Relaxed structures from a DFT study of CCHCHCHC adsorbed on Al-terminated γ-TiAl(110)

They can include metastable forms and reference structures, such as a clean host or a free molecule. Learned potentials proposed many of the starting structures, and made any amorphous part.

A slab (Al48C5H3Ti36), relaxed in rev-vdW-DF2 with the first 48 atoms held:
92
Lattice="12.1905 0 0 -4.0635 11.2331 0 0 0 25" pbc="T T F"
Al 0 1.404 6
Al 4.064 1.404 6
Al 8.127 1.404 6
Al 0 4.212 6
Al 4.064 4.212 6
Al 8.127 4.212 6
Al 0 7.021 6
Al 4.064 7.021 6
Al 8.127 7.021 6
Al 0 9.829 6
Al 4.064 9.829 6
Al 8.127 9.829 6
Ti 2.032 0 7.404
Ti 6.095 0 7.404
Ti 10.159 0 7.404
Ti 2.032 2.808 7.404
Ti 6.095 2.808 7.404
Ti 10.159 2.808 7.404
Ti -2.032 5.617 7.404
Ti 2.032 5.617 7.404
Ti 6.095 5.617 7.404
Ti -2.032 8.425 7.404
Ti 2.032 8.425 7.404
Ti 6.095 8.425 7.404
Al 0 1.404 8.808
Al 4.064 1.404 8.808
Al 8.127 1.404 8.808
Al 0 4.212 8.808
Al 4.064 4.212 8.808
Al 8.127 4.212 8.808
Al 0 7.021 8.808
Al 4.064 7.021 8.808
Al 8.127 7.021 8.808
Al 0 9.829 8.808
Al 4.064 9.829 8.808
Al 8.127 9.829 8.808
Ti 2.032 0 10.212
Ti 6.095 0 10.212
Ti 10.159 0 10.212
Ti 2.032 2.808 10.212
Ti 6.095 2.808 10.212
Ti 10.159 2.808 10.212
Ti -2.032 5.617 10.212
Ti 2.032 5.617 10.212
Ti 6.095 5.617 10.212
Ti -2.032 8.425 10.212
Ti 2.032 8.425 10.212
Ti 6.095 8.425 10.212
Al 0.002 1.396 11.634
Al 4.066 1.415 11.632
Al 8.124 1.405 11.625
Al 0.012 4.204 11.623
Al 8.116 4.213 11.622
Al 0.012 7.02 11.623
Al 8.116 7.029 11.623
Al 0.004 9.829 11.625
Al 4.061 9.818 11.632
Al 8.125 9.838 11.633
Al 4.064 4.227 11.655
Al 4.062 7.007 11.655
Ti 6.096 0.001 13.019
Ti 10.123 0.003 13.047
Ti -2.03 5.617 13.026
Ti -1.996 11.23 13.046
Ti 2.025 2.808 13.063
Ti 6.113 2.822 13.056
Ti 10.15 2.829 13.091
Ti 1.965 5.611 13.11
Ti 6.158 5.622 13.108
Ti -2.024 8.405 13.09
Ti 2.014 8.412 13.058
Ti 6.101 8.424 13.062
Al 0.024 1.366 14.338
Al 8.089 1.376 14.349
Al 0.038 9.858 14.347
Al 8.102 9.867 14.338
Al 4.075 1.421 14.352
Al 0.043 4.168 14.43
Al 4.065 4.226 14.359
Al 8.09 4.185 14.422
Al 4.058 7.007 14.36
Al 0.046 7.052 14.439
Al 8.093 7.062 14.415
Al 4.052 9.813 14.352
C 10.167 4.13 14.691
C -2.021 7.104 14.689
C 10.252 4.368 16.11
C -1.914 6.867 16.108
C -1.889 5.617 16.749
H 10.266 3.488 16.771
H -1.881 7.747 16.768
H -1.818 5.618 17.841

A slab (Al48C5H3Ti36), relaxed in rev-vdW-DF2 with the first 48 atoms held:
92
Lattice="12.1905 0 0 -4.0635 11.2331 0 0 0 25" pbc="T T F"
Al 0 1.404 6
Al 4.064 1.404 6
Al 8.127 1.404 6
Al 0 4.212 6
Al 4.064 4.212 6
Al 8.127 4.212 6
Al 0 7.021 6
Al 4.064 7.021 6
Al 8.127 7.021 6
Al 0 9.829 6
Al 4.064 9.829 6
Al 8.127 9.829 6
Ti 2.032 0 7.404
Ti 6.095 0 7.404
Ti 10.159 0 7.404
Ti 2.032 2.808 7.404
Ti 6.095 2.808 7.404
Ti 10.159 2.808 7.404
Ti -2.032 5.617 7.404
Ti 2.032 5.617 7.404
Ti 6.095 5.617 7.404
Ti -2.032 8.425 7.404
Ti 2.032 8.425 7.404
Ti 6.095 8.425 7.404
Al 0 1.404 8.808
Al 4.064 1.404 8.808
Al 8.127 1.404 8.808
Al 0 4.212 8.808
Al 4.064 4.212 8.808
Al 8.127 4.212 8.808
Al 0 7.021 8.808
Al 4.064 7.021 8.808
Al 8.127 7.021 8.808
Al 0 9.829 8.808
Al 4.064 9.829 8.808
Al 8.127 9.829 8.808
Ti 2.032 0 10.212
Ti 6.095 0 10.212
Ti 10.159 0 10.212
Ti 2.032 2.808 10.212
Ti 6.095 2.808 10.212
Ti 10.159 2.808 10.212
Ti -2.032 5.617 10.212
Ti 2.032 5.617 10.212
Ti 6.095 5.617 10.212
Ti -2.032 8.425 10.212
Ti 2.032 8.425 10.212
Ti 6.095 8.425 10.212
Al 0.003 1.415 11.632
Al 4.06 1.404 11.625
Al 8.129 1.396 11.633
Al 4.052 4.213 11.622
Al 8.138 4.205 11.623
Al 4.052 7.029 11.623
Al 8.139 7.02 11.622
Al -0.002 9.818 11.632
Al 4.062 9.838 11.633
Al 8.131 9.829 11.625
Al 0.001 4.227 11.655
Al -0.001 7.007 11.655
Ti 2.032 0 13.019
Ti 6.06 0.003 13.046
Ti 6.096 5.617 13.026
Ti 6.13 11.23 13.046
Ti 2.05 2.821 13.056
Ti 6.087 2.829 13.09
Ti 10.152 2.808 13.062
Ti 2.096 5.622 13.109
Ti 10.094 5.611 13.109
Ti -2.05 8.412 13.057
Ti 2.038 8.425 13.062
Ti 6.104 8.404 13.09
Al 4.026 1.376 14.348
Al 8.151 1.367 14.338
Al 4.039 9.867 14.338
Al 8.164 9.857 14.348
Al 0.011 1.421 14.352
Al 0.003 4.226 14.359
Al 4.024 4.184 14.427
Al 8.166 4.169 14.423
Al -0.004 7.007 14.36
Al 4.026 7.063 14.419
Al 8.169 7.051 14.432
Al -0.011 9.813 14.352
C 6.097 4.13 14.691
C 6.099 7.104 14.69
C 6.112 4.368 16.112
C 6.138 6.866 16.111
H 6.108 3.488 16.772
C 6.135 5.617 16.753
H 6.156 7.746 16.771
H 6.156 5.617 17.847
